Relaxed structures from a DFT study of bis(N,N'-diisopropylacetamidinato)nickel adsorbed on bare NiSi(010), in the setting Pnma, whose b is the shortest axis

They can include metastable forms and reference structures, such as a clean host or a free molecule. Learned potentials proposed many of the starting structures, and made any amorphous part.

A slab (C16H34N4Ni81Si80, net moment 1.1 μB), relaxed in r2SCAN+rVV10 with the first 64 atoms held:
215
Lattice="15.057 0 0 -1.2938 15.0013 0 0 0 31" pbc="T T F"
Si 0.959 0.353 5
Si 8.488 0.353 5
Si 4.033 0.986 5
Si 11.562 0.986 5
Ni 6.283 1.199 5
Ni 13.811 1.199 5
Ni 0.978 2.612 5
Ni 8.506 2.612 5
Si 4.4 4.103 5
Si 11.929 4.103 5
Si -0.054 4.736 5
Si 7.474 4.736 5
Ni 2.195 4.949 5
Ni 9.724 4.949 5
Ni 4.419 6.363 5
Ni 11.947 6.363 5
Si 0.312 7.853 5
Si 7.841 7.853 5
Si 3.386 8.487 5
Si 10.915 8.487 5
Ni 5.636 8.699 5
Ni 13.165 8.699 5
Ni 0.331 10.113 5
Ni 7.859 10.113 5
Si 3.753 11.604 5
Si 11.282 11.604 5
Si -0.701 12.237 5
Si 6.827 12.237 5
Ni 1.548 12.45 5
Ni 9.077 12.45 5
Ni 3.772 13.863 5
Ni 11.3 13.863 5
Ni 2.463 1.138 6.674
Ni 9.991 1.138 6.674
Ni 4.686 2.551 6.674
Ni 12.215 2.551 6.674
Si 6.936 2.764 6.674
Si 14.464 2.764 6.674
Si 2.482 3.398 6.674
Si 10.01 3.398 6.674
Ni 5.904 4.888 6.674
Ni 13.432 4.888 6.674
Ni 0.599 6.302 6.674
Ni 8.127 6.302 6.674
Si 2.848 6.515 6.674
Si 10.377 6.515 6.674
Si 5.922 7.148 6.674
Si 13.451 7.148 6.674
Ni 1.816 8.639 6.674
Ni 9.344 8.639 6.674
Ni 4.04 10.052 6.674
Ni 11.568 10.052 6.674
Si 6.289 10.265 6.674
Si 13.818 10.265 6.674
Si 1.835 10.898 6.674
Si 9.363 10.898 6.674
Ni 5.257 12.389 6.674
Ni 12.785 12.389 6.674
Ni -0.048 13.802 6.674
Ni 7.48 13.802 6.674
Si 2.201 14.015 6.674
Si 9.73 14.015 6.674
Si 5.275 14.649 6.674
Si 12.804 14.649 6.674
Si 8.363 0.479 8.182
Si 11.695 0.873 8.19
Si 11.804 4.216 8.19
Si 0.072 4.62 8.189
Si 0.182 7.983 8.192
Si 3.517 8.361 8.18
Si 3.62 11.733 8.178
Si 6.972 12.112 8.171
Ni 11.892 6.451 8.348
Ni 5.737 8.651 8.346
Si 1.05 0.28 8.445
Si 3.966 1.079 8.421
Ni 13.913 1.151 8.364
Ni 6.22 1.287 8.376
Ni 1.067 2.556 8.371
Ni 8.45 2.712 8.361
Si 4.491 4.026 8.444
Si 7.41 4.823 8.42
Ni 2.295 4.902 8.36
Ni 9.665 5.031 8.37
Ni 4.508 6.301 8.375
Si 7.931 7.787 8.423
Si 10.846 8.563 8.422
Ni 13.099 8.785 8.376
Ni 7.951 10.049 8.354
Ni 0.263 10.225 8.394
Si 11.377 11.548 8.419
Si -0.775 12.333 8.434
Ni 9.186 12.401 8.361
Ni 1.482 12.539 8.382
Ni 11.396 13.81 8.374
Ni 3.714 13.969 8.375
Ni 10.008 1.137 9.611
Ni 12.204 2.568 9.626
Ni 13.443 4.879 9.62
Ni 0.588 6.317 9.609
Ni 1.835 8.64 9.607
Ni 4.038 10.062 9.578
Ni 5.287 12.371 9.577
Ni 7.482 13.813 9.594
Si 14.427 2.84 9.898
Si 10.087 3.372 9.911
Si 2.806 6.605 9.901
Si 13.517 7.11 9.898
Si 6.261 10.335 9.896
Si 1.922 10.885 9.91
Si 9.698 14.104 9.902
Si 5.37 14.612 9.884
Ni 2.517 1.138 10.23
Si 6.946 2.686 10.178
Si 2.399 3.408 10.166
Ni 5.982 4.893 10.242
Si 10.417 6.439 10.17
Si 5.851 7.19 10.165
Ni 11.553 10.112 10.235
Si 13.842 10.255 10.201
Si 9.231 10.89 10.155
Si 2.233 13.966 10.17
Si 12.762 14.69 10.166
Ni 4.66 2.606 10.306
Ni 8.117 6.381 10.257
Ni 9.416 8.619 10.251
Ni 12.852 12.402 10.28
Ni -0.05 13.855 10.31
Ni 4.125 13.589 11.438
Si 8.71 0.019 11.545
Ni 13.55 1.513 11.488
Ni 8.837 2.333 11.495
Ni 1.895 5.267 11.487
Ni 12.303 6.093 11.523
Si 0.543 7.551 11.537
Ni 5.326 9.045 11.508
Ni 0.667 9.887 11.466
Si 3.99 11.29 11.484
Si 10.924 11.95 11.516
Ni 8.762 12.775 11.488
Ni 6.555 0.978 11.59
Si 11.226 1.222 11.556
Ni 0.758 2.885 11.593
Si 12.173 3.771 11.588
Si 4.102 4.49 11.566
Si 7.852 4.466 11.617
Ni 10.053 4.754 11.609
Si -0.399 4.931 11.565
Ni 4.191 6.699 11.597
Si 7.528 8.215 11.648
Si 11.283 8.213 11.646
Ni 13.475 8.52 11.569
Si 3.022 8.723 11.578
Ni 7.6 10.441 11.63
Ni 1.859 12.287 11.631
Si 6.452 12.472 11.57
Ni 11.076 14.173 11.602
Si 0.732 0.629 11.714
Si 4.289 0.705 11.744
Si -0.386 12.054 11.808
H 12.483 14.072 12.949
Ni 0.531 14.103 13.275
N 3.649 0.465 13.46
H 6.27 1.339 13.56
N -0.703 12.367 13.632
H 4.118 3.01 13.826
H 12.355 11.647 13.763
H 3.794 14.054 13.937
H 0.411 9.408 14.029
H 3.933 11.534 14.035
C 12.369 13.773 14.003
C 2.809 1.364 14.17
H 0.058 3.007 14.167
H 13.793 9.906 14.213
C 12.978 12.414 14.249
H 2.477 3.485 14.281
C 0.191 11.496 14.336
H 11.314 13.785 14.282
H 14.104 1.595 14.416
C 3.453 14.984 14.409
C 5.936 0.933 14.532
C 3.269 2.755 14.461
N 1.724 0.822 14.59
C -0.254 10.081 14.581
N 1.337 11.981 14.627
H 12.897 14.537 14.569
C 14.782 2.285 14.919
H 6.787 0.392 14.952
H 2.122 10.063 15.002
C 3.726 11.442 15.101
H 5.722 1.788 15.174
C 2.269 11.092 15.35
H 3.589 2.852 15.504
H 4.362 10.647 15.493
C 0.904 1.57 15.564
H -0.197 9.804 15.634
H 4.009 12.373 15.588
H 14.219 2.826 15.683
C 12.997 12.169 15.759
H 2.089 13.987 15.776
C 2.922 14.685 15.804
H 1.544 2.336 16.013
H 13.107 11.122 16.028
H 12.053 12.517 16.18
H 13.804 12.736 16.228
H 3.902 0.595 16.32
H 3.73 14.252 16.396
H 13.489 14.927 16.374
C 0.478 0.642 16.696
C 1.964 11.159 16.849
H 1.332 0.089 17.09
H 0.931 10.892 17.075
H 2.14 12.169 17.221
H 2.622 10.477 17.392
H 0.049 1.236 17.505

A slab (C16H34N4Ni81Si80, net moment 0.3 μB), relaxed in r2SCAN+rVV10 with the first 64 atoms held:
215
Lattice="15.057 0 0 -1.2938 15.0013 0 0 0 31" pbc="T T F"
Si 0.959 0.353 5
Si 8.488 0.353 5
Si 4.033 0.986 5
Si 11.562 0.986 5
Ni 6.283 1.199 5
Ni 13.811 1.199 5
Ni 0.978 2.612 5
Ni 8.506 2.612 5
Si 4.4 4.103 5
Si 11.929 4.103 5
Si -0.054 4.736 5
Si 7.474 4.736 5
Ni 2.195 4.949 5
Ni 9.724 4.949 5
Ni 4.419 6.363 5
Ni 11.947 6.363 5
Si 0.312 7.853 5
Si 7.841 7.853 5
Si 3.386 8.487 5
Si 10.915 8.487 5
Ni 5.636 8.699 5
Ni 13.165 8.699 5
Ni 0.331 10.113 5
Ni 7.859 10.113 5
Si 3.753 11.604 5
Si 11.282 11.604 5
Si -0.701 12.237 5
Si 6.827 12.237 5
Ni 1.548 12.45 5
Ni 9.077 12.45 5
Ni 3.772 13.863 5
Ni 11.3 13.863 5
Ni 2.463 1.138 6.674
Ni 9.991 1.138 6.674
Ni 4.686 2.551 6.674
Ni 12.215 2.551 6.674
Si 6.936 2.764 6.674
Si 14.464 2.764 6.674
Si 2.482 3.398 6.674
Si 10.01 3.398 6.674
Ni 5.904 4.888 6.674
Ni 13.432 4.888 6.674
Ni 0.599 6.302 6.674
Ni 8.127 6.302 6.674
Si 2.848 6.515 6.674
Si 10.377 6.515 6.674
Si 5.922 7.148 6.674
Si 13.451 7.148 6.674
Ni 1.816 8.639 6.674
Ni 9.344 8.639 6.674
Ni 4.04 10.052 6.674
Ni 11.568 10.052 6.674
Si 6.289 10.265 6.674
Si 13.818 10.265 6.674
Si 1.835 10.898 6.674
Si 9.363 10.898 6.674
Ni 5.257 12.389 6.674
Ni 12.785 12.389 6.674
Ni -0.048 13.802 6.674
Ni 7.48 13.802 6.674
Si 2.201 14.015 6.674
Si 9.73 14.015 6.674
Si 5.275 14.649 6.674
Si 12.804 14.649 6.674
Si 8.35 0.477 8.176
Si 11.691 0.862 8.174
Si 11.796 4.258 8.176
Si 0.092 4.609 8.164
Si 0.168 7.989 8.189
Si 3.537 8.359 8.169
Si 3.624 11.726 8.18
Si 6.952 12.127 8.185
Ni 8.454 2.707 8.345
Ni 2.311 4.893 8.34
Ni 3.716 13.959 8.346
Si 1.041 0.285 8.419
Si 3.965 1.067 8.419
Ni 13.914 1.147 8.358
Ni 6.217 1.288 8.368
Ni 1.074 2.551 8.373
Si 4.5 4.032 8.423
Si 7.42 4.824 8.419
Ni 9.669 5.054 8.394
Ni 4.53 6.297 8.353
Ni 11.905 6.495 8.394
Si 7.947 7.802 8.423
Ni 5.75 8.647 8.369
Si 10.845 8.574 8.414
Ni 13.107 8.795 8.42
Ni 7.941 10.07 8.37
Ni 0.248 10.215 8.432
Si 11.356 11.554 8.405
Si -0.804 12.3 8.431
Ni 9.166 12.411 8.368
Ni 1.471 12.519 8.387
Ni 11.38 13.81 8.358
Ni 10.001 1.128 9.593
Ni 12.213 2.571 9.552
Ni 13.468 4.904 9.57
Ni 0.619 6.306 9.559
Ni 1.856 8.599 9.586
Ni 4.046 10.059 9.598
Ni 5.261 12.392 9.607
Ni 7.453 13.832 9.594
Si 14.422 2.856 9.885
Si 10.095 3.353 9.88
Si 2.85 6.557 9.878
Si 6.254 10.363 9.897
Si 1.941 10.828 9.886
Si 9.681 14.093 9.891
Si 5.344 14.628 9.908
Si 13.596 7.147 10.014
Ni 2.541 1.133 10.245
Ni 4.694 2.616 10.249
Si 6.984 2.671 10.168
Si 2.441 3.418 10.155
Ni 5.997 4.871 10.241
Si 10.456 6.533 10.233
Si 5.829 7.143 10.178
Ni 9.412 8.659 10.226
Ni 11.475 10.152 10.21
Si 9.3 10.97 10.201
Ni -0.073 13.855 10.232
Si 2.236 13.967 10.159
Si 12.705 14.635 10.164
Ni 8.148 6.383 10.252
Ni 12.782 12.364 10.262
Si 13.671 9.71 10.503
Si -0.33 11.821 11.299
Ni 13.495 1.52 11.455
Ni 8.884 2.331 11.506
Si 12.183 3.736 11.511
Ni 10.071 4.757 11.55
Si -0.401 4.962 11.523
Ni 1.92 5.257 11.495
Ni 12.336 6.04 11.518
Si 0.883 7.414 11.538
Si 7.535 8.25 11.533
Ni 5.354 9.022 11.487
Ni 0.708 9.767 11.465
Ni 1.84 12.251 11.543
Ni 8.751 12.828 11.493
Ni 4.117 13.592 11.51
Si 8.743 0.007 11.581
Si 0.649 0.711 11.572
Si 4.413 0.718 11.643
Ni 6.623 0.995 11.616
Si 11.193 1.202 11.561
Ni 0.76 2.923 11.569
Si 4.12 4.44 11.642
Si 7.878 4.455 11.592
Ni 4.172 6.674 11.627
Si 11.597 8.346 11.622
Si 3.079 8.75 11.559
Ni 7.626 10.457 11.6
Si 3.974 11.282 11.555
Si 6.456 12.481 11.561
Ni 11.042 14.155 11.6
Si 10.987 11.883 11.802
Ni 13.87 8.032 12.172
H 9.185 6.996 13.171
H 12.293 14.022 13.21
N 11.091 11.406 13.554
Ni 12.012 8.459 13.747
H 0.29 10.194 13.681
H 13.395 12.819 13.886
H 7.968 10.615 14.024
H 10.827 4.143 14.052
C 10.116 10.525 14.064
C 12.5 13.408 14.102
H 0.836 6.283 14.222
C 9.422 6.978 14.236
N 13.78 7.847 14.158
N 10.379 9.257 14.165
H 13.692 10.488 14.223
H 8.745 12.164 14.308
H 10.409 6.526 14.36
C -0.38 10.132 14.544
C 8.807 11.103 14.538
C 11.335 12.533 14.524
C 13.786 6.498 14.62
H 10.444 13.174 14.574
H 13.269 3.91 14.699
H 8.679 6.348 14.732
H 8.389 8.784 14.701
H 0.046 4.804 14.782
N 12.656 5.928 14.792
C 9.391 8.369 14.833
C 0.078 5.887 14.899
H 12.725 14.115 14.904
C 11.166 4.016 15.083
H 0.552 8.31 15.112
C -0.466 8.714 15.063
H 11.123 2.952 15.321
C 12.58 4.548 15.275
H 0.01 10.8 15.316
H 8.647 10.955 15.609
H 10.468 4.545 15.737
H 0.397 6.102 15.922
H 12.542 11.396 15.915
C 11.621 11.979 15.918
C 9.734 8.31 16.321
H 10.82 11.345 16.296
H 12.978 9.13 16.441
H 10.722 7.861 16.451
C 13.983 8.697 16.467
H 11.742 12.81 16.615
C 12.944 4.472 16.758
H 9.005 7.689 16.843
H 9.738 9.298 16.785
H 13.895 7.686 16.867
H 13.979 4.752 16.951
H 12.792 3.458 17.132
H -0.463 9.287 17.153
H 12.295 5.143 17.326

A slab (C16H34N4Ni81Si80), relaxed in rev-vdW-DF2 with the first 64 atoms held:
215
Lattice="15.1925 0 0 -1.3054 15.1363 0 0 0 31.279" pbc="T T F"
Si 0.968 0.356 5.045
Si 8.564 0.356 5.045
Si 4.069 0.995 5.045
Si 11.666 0.995 5.045
Ni 6.34 1.21 5.045
Ni 13.935 1.21 5.045
Ni 0.987 2.635 5.045
Ni 8.583 2.635 5.045
Si 4.44 4.14 5.045
Si 12.036 4.14 5.045
Si -0.054 4.779 5.045
Si 7.541 4.779 5.045
Ni 2.215 4.993 5.045
Ni 9.812 4.993 5.045
Ni 4.459 6.42 5.045
Ni 12.055 6.42 5.045
Si 0.315 7.924 5.045
Si 7.912 7.924 5.045
Si 3.417 8.563 5.045
Si 11.013 8.563 5.045
Ni 5.687 8.777 5.045
Ni 13.284 8.777 5.045
Ni 0.334 10.204 5.045
Ni 7.93 10.204 5.045
Si 3.787 11.708 5.045
Si 11.383 11.708 5.045
Si -0.707 12.347 5.045
Si 6.888 12.347 5.045
Ni 1.562 12.562 5.045
Ni 9.159 12.562 5.045
Ni 3.806 13.988 5.045
Ni 11.402 13.988 5.045
Ni 2.485 1.148 6.734
Ni 10.081 1.148 6.734
Ni 4.728 2.574 6.734
Ni 12.325 2.574 6.734
Si 6.998 2.789 6.734
Si 14.594 2.789 6.734
Si 2.504 3.429 6.734
Si 10.1 3.429 6.734
Ni 5.957 4.932 6.734
Ni 13.553 4.932 6.734
Ni 0.604 6.359 6.734
Ni 8.2 6.359 6.734
Si 2.874 6.574 6.734
Si 10.47 6.574 6.734
Si 5.975 7.212 6.734
Si 13.572 7.212 6.734
Ni 1.832 8.717 6.734
Ni 9.428 8.717 6.734
Ni 4.076 10.143 6.734
Ni 11.672 10.143 6.734
Si 6.346 10.357 6.734
Si 13.942 10.357 6.734
Si 1.851 10.996 6.734
Si 9.447 10.996 6.734
Ni 5.304 12.5 6.734
Ni 12.9 12.5 6.734
Ni -0.048 13.926 6.734
Ni 7.547 13.926 6.734
Si 2.221 14.141 6.734
Si 9.818 14.141 6.734
Si 5.323 14.781 6.734
Si 12.919 14.781 6.734
Si 3.565 8.457 8.247
Si 8.453 0.475 8.268
Si 11.795 0.896 8.265
Si 11.92 4.257 8.26
Si 0.074 4.674 8.259
Si 0.202 8.076 8.263
Si 3.662 11.844 8.265
Si 7.006 12.242 8.269
Ni 14.035 1.155 8.444
Ni 6.282 1.279 8.439
Ni 1.065 2.583 8.432
Ni 8.535 2.733 8.412
Ni 2.316 4.948 8.422
Ni 9.757 5.08 8.433
Ni 4.551 6.365 8.444
Ni 11.997 6.514 8.414
Ni 5.796 8.732 8.417
Ni 13.229 8.872 8.444
Ni 8.015 10.155 8.425
Ni 9.259 12.508 8.432
Ni 11.49 13.938 8.444
Si 1.07 0.295 8.5
Si 4.01 1.084 8.504
Si 4.543 4.076 8.508
Si 7.484 4.876 8.493
Si 8.014 7.873 8.491
Si 10.959 8.657 8.492
Ni 0.281 10.34 8.474
Si 11.494 11.66 8.492
Si -0.769 12.458 8.51
Ni 1.504 12.656 8.465
Ni 3.709 14.091 8.513
Ni 10.103 1.145 9.713
Ni 12.303 2.598 9.716
Ni 13.564 4.923 9.7
Ni 0.594 6.385 9.679
Ni 1.885 8.745 9.658
Ni 4.069 10.173 9.683
Ni 7.533 13.934 9.706
Ni 5.319 12.474 9.752
Si 14.539 2.873 9.963
Si 10.166 3.404 9.978
Si 2.823 6.663 9.961
Si 13.638 7.165 9.955
Si 6.319 10.398 9.989
Si 9.769 14.218 9.972
Si 5.381 14.719 9.978
Si 1.934 11.05 10.101
Si 7.031 2.741 10.218
Si 2.418 3.444 10.234
Si 10.508 6.487 10.243
Si 5.913 7.249 10.247
Si 9.33 10.992 10.244
Ni 2.533 1.184 10.267
Ni 6.03 4.932 10.331
Ni 8.195 6.433 10.325
Ni 9.504 8.701 10.32
Ni 11.673 10.211 10.314
Si 14.006 10.311 10.304
Ni -0.107 13.989 10.342
Si 12.826 14.792 10.263
Ni 4.719 2.618 10.36
Ni 12.999 12.482 10.386
Si 2.198 13.859 10.418
Ni 6.679 1.014 11.617
Ni 13.646 1.541 11.588
Ni 8.929 2.378 11.594
Ni 1.912 5.316 11.576
Ni 12.415 6.146 11.613
Ni 5.382 9.102 11.619
Ni 0.729 9.842 11.58
Si 4.108 11.377 11.629
Si 11.052 12.095 11.611
Ni 8.862 12.887 11.599
Ni 4.13 13.768 11.648
Si 8.806 0.029 11.668
Si 0.699 0.752 11.651
Si 11.313 1.213 11.703
Ni 0.724 2.999 11.685
Si 12.257 3.807 11.704
Si 4.132 4.485 11.686
Si 7.918 4.531 11.727
Ni 10.139 4.798 11.698
Si -0.435 5.03 11.705
Ni 4.233 6.718 11.662
Si 0.531 7.548 11.681
Si 11.376 8.288 11.714
Ni 13.601 8.553 11.659
Si 3.06 8.748 11.652
Ni 7.703 10.488 11.721
Si 6.57 12.527 11.721
Ni 11.158 14.319 11.7
Si 7.623 8.25 11.765
Si -0.29 12.046 11.912
Si 4.422 0.882 12.007
Ni 1.977 12.214 12.136
Ni 1.23 14.806 12.404
H 12.787 10.874 13.064
H 6.351 2.198 13.168
N -0.654 11.72 13.675
H 14.729 0.089 13.842
N 4.54 1.453 13.764
C 13.246 11.071 14.049
H 4.328 12.994 13.953
H 0.377 2.384 14.15
H 14.142 9.085 14.118
N 1.618 12.056 14.093
N 2.458 0.54 14.208
C 5.85 2.037 14.159
H 3.886 10.425 14.232
H 5 4.048 14.341
H 12.104 12.918 14.28
H 6.84 0.113 14.425
H -0.799 13.844 14.394
H 6.762 3.949 14.546
C 0.397 11.815 14.547
C 3.522 1.224 14.624
H 12.442 9.16 14.639
C 13.408 9.686 14.684
C -1.173 14.828 14.682
C 5.811 3.442 14.773
H 11.265 11.444 14.8
C 12.241 11.956 14.793
H 3.262 14.128 14.817
C 6.775 1.088 14.928
H 7.786 1.523 14.946
C 3.746 13.146 14.877
C 1.253 0.633 15.085
C 2.714 12.05 15.096
C 0.7 2.062 15.156
C 3.358 10.663 15.167
H 2.604 9.877 15.333
H 1.423 2.799 15.528
H 13.328 14.71 15.531
H 13.721 9.709 15.736
H 4.456 13.15 15.719
H 15.006 2.091 15.808
H 12.511 12.161 15.839
H 5.7 3.429 15.866
H 6.462 0.928 15.97
C 3.666 1.73 16.041
H 4.091 10.627 15.988
C 0.118 11.719 16.031
H 1.559 0.313 16.099
H 3.502 2.815 16.095
H 2.283 12.262 16.085
H -0.942 11.598 16.239
H 4.68 1.534 16.402
H 0.661 10.884 16.496
H 0.442 12.648 16.525
H 2.966 1.248 16.727

A slab (C16H34N4Ni81Si80), relaxed in vdW-DF2 with the first 64 atoms held:
215
Lattice="15.6532 0 0 -1.345 15.5953 0 0 0 32.2276" pbc="T T F"
Si 0.997 0.367 5.198
Si 8.824 0.367 5.198
Si 4.193 1.025 5.198
Si 12.02 1.025 5.198
Ni 6.532 1.247 5.198
Ni 14.358 1.247 5.198
Ni 1.017 2.715 5.198
Ni 8.843 2.715 5.198
Si 4.574 4.266 5.198
Si 12.401 4.266 5.198
Si -0.056 4.923 5.198
Si 7.77 4.923 5.198
Ni 2.282 5.145 5.198
Ni 10.109 5.145 5.198
Ni 4.594 6.615 5.198
Ni 12.42 6.615 5.198
Si 0.324 8.164 5.198
Si 8.151 8.164 5.198
Si 3.52 8.823 5.198
Si 11.347 8.823 5.198
Ni 5.859 9.043 5.198
Ni 13.686 9.043 5.198
Ni 0.344 10.514 5.198
Ni 8.17 10.514 5.198
Si 3.902 12.063 5.198
Si 11.729 12.063 5.198
Si -0.729 12.722 5.198
Si 7.097 12.722 5.198
Ni 1.609 12.943 5.198
Ni 9.436 12.943 5.198
Ni 3.921 14.412 5.198
Ni 11.748 14.412 5.198
Ni 2.56 1.183 6.938
Ni 10.387 1.183 6.938
Ni 4.872 2.652 6.938
Ni 12.699 2.652 6.938
Si 7.211 2.873 6.938
Si 15.037 2.873 6.938
Si 2.58 3.533 6.938
Si 10.406 3.533 6.938
Ni 6.138 5.082 6.938
Ni 13.964 5.082 6.938
Ni 0.623 6.552 6.938
Ni 8.449 6.552 6.938
Si 2.961 6.773 6.938
Si 10.788 6.773 6.938
Si 6.157 7.431 6.938
Si 13.984 7.431 6.938
Ni 1.888 8.981 6.938
Ni 9.714 8.981 6.938
Ni 4.2 10.45 6.938
Ni 12.026 10.45 6.938
Si 6.538 10.672 6.938
Si 14.365 10.672 6.938
Si 1.908 11.33 6.938
Si 9.734 11.33 6.938
Ni 5.465 12.88 6.938
Ni 13.291 12.88 6.938
Ni -0.05 14.349 6.938
Ni 7.776 14.349 6.938
Si 2.288 14.57 6.938
Si 10.115 14.57 6.938
Si 5.484 15.229 6.938
Si 13.311 15.229 6.938
Si 8.85 0.403 8.649
Si 1.004 0.46 8.581
Si 12.082 1.024 8.639
Si 7.813 4.938 8.644
Si 8.147 8.207 8.636
Si 11.37 8.82 8.632
Ni 13.683 9.013 8.642
Si 3.908 12.106 8.633
Si 11.726 12.127 8.604
Si 7.14 12.727 8.635
Ni 1.632 12.916 8.625
Ni 11.733 14.44 8.634
Si 4.232 1.041 8.678
Ni 6.557 1.22 8.68
Ni 14.403 1.208 8.727
Ni 8.823 2.733 8.66
Ni 0.989 2.756 8.665
Si 4.585 4.295 8.668
Si 12.413 4.297 8.653
Si -0.023 4.972 8.661
Ni 2.3 5.127 8.679
Ni 10.133 5.115 8.668
Ni 4.545 6.64 8.683
Ni 12.388 6.629 8.666
Si 0.332 8.212 8.657
Si 3.543 8.855 8.658
Ni 5.87 9.02 8.656
Ni 0.323 10.537 8.664
Ni 8.143 10.531 8.657
Si -0.722 12.712 8.66
Ni 9.453 12.929 8.658
Ni 3.916 14.431 8.665
Ni -0.036 14.391 10.097
Si 14.218 10.758 10.23
Ni 9.749 8.97 10.35
Ni 11.95 10.533 10.302
Si 2.24 14.53 10.341
Ni 10.478 1.143 10.375
Ni 12.678 2.687 10.402
Si 7.152 2.905 10.374
Si 14.964 2.913 10.366
Si 2.6 3.452 10.381
Si 10.44 3.472 10.393
Ni 6.2 5.091 10.376
Ni 14.006 5.1 10.39
Ni 8.428 6.619 10.38
Ni 0.575 6.658 10.435
Si 2.88 6.85 10.402
Si 10.729 6.803 10.38
Si 6.183 7.407 10.383
Si 13.977 7.424 10.401
Ni 1.913 9.043 10.417
Ni 4.179 10.519 10.365
Si 6.497 10.684 10.394
Si 9.734 11.291 10.374
Si 1.941 11.37 10.417
Ni 5.525 12.852 10.379
Ni 7.803 14.37 10.361
Si 10.118 14.532 10.41
Si 5.55 15.146 10.366
Ni 2.675 1.131 10.491
Ni 4.846 2.697 10.453
Si 13.345 14.653 10.473
Ni 14.465 1.063 11.647
Ni 13.71 12.481 11.692
Ni 6.581 1.207 11.83
Ni 0.991 2.666 11.825
Ni 0.193 10.765 11.797
Si 0.989 0.287 11.94
Ni 8.834 2.729 11.873
Ni 2.289 5.148 11.854
Ni 10.158 5.152 11.9
Ni 4.584 6.701 11.89
Ni 12.388 6.709 11.919
Ni 5.901 9.054 11.925
Ni 13.656 9.153 11.856
Ni 8.169 10.552 11.934
Ni 3.893 14.495 11.868
Si 8.769 0.437 12.035
Si 12.215 0.89 12.008
Si 4.479 4.439 11.964
Si 0.046 4.792 12.047
Si 7.894 4.853 12.045
Si 0.213 8.453 12.02
Ni 9.464 12.899 11.955
Ni 11.734 14.323 12.016
Si 12.348 4.401 12.075
Si 8.084 8.256 12.084
Si 3.62 8.804 12.09
Si 11.365 8.81 12.079
Si 3.828 12.194 12.052
Si 7.18 12.665 12.098
Ni 1.676 12.979 12.05
Si 11.559 11.997 12.246
Si 4.274 1.019 12.264
Si -0.253 12.618 13.28
Ni 0.717 14.734 13.57
H 6.131 1.521 13.934
N 4.055 1.621 13.985
H 14.848 0.795 14.443
H 13.623 9.608 14.485
H 5.592 3.932 14.576
C 5.394 1.745 14.721
N 2.012 0.734 14.806
C 2.904 1.699 14.781
H 13.134 12.105 14.789
N -0.469 11.859 14.88
H 13.975 14.781 15.002
H 3.887 11.29 15.128
H 3.405 3.753 15.239
C 15.22 0.231 15.3
C 5.806 3.125 15.279
H 0.327 9.425 15.298
H 4.064 13.039 15.268
H 3.957 15.258 15.345
H 6.887 3.109 15.441
H 1.712 3.367 15.445
C 13.379 10.085 15.437
C 13.817 11.569 15.453
C 2.725 2.987 15.59
H 12.294 10.035 15.564
C 0.683 11.53 15.666
C 5.527 0.638 15.78
C 0.891 0.808 15.821
C 3.966 12.115 15.841
H 1.905 9.764 16.002
C 0.852 10.046 16.02
N 1.513 12.465 15.961
H 14.47 0.292 16.095
H 0.699 1.85 16.075
H 6.547 0.616 16.173
H 5.332 3.352 16.235
H 13.836 9.508 16.242
H 4.875 11.973 16.432
H 4.845 0.807 16.619
H 2.874 2.836 16.663
C 2.729 12.173 16.759
C 13.667 12.174 16.866
H 13.897 13.238 16.867
H 0.272 14.629 16.86
H 0.463 9.821 17.017
C 1.371 0.071 17.093
H 12.639 12.041 17.213
H 2.645 11.212 17.28
H 2.953 14.25 17.386
H 2.264 0.544 17.51
H 14.329 11.68 17.583
C 2.866 13.263 17.842
H 0.586 0.094 17.853
H 3.754 13.079 18.451
H 1.993 13.267 18.498
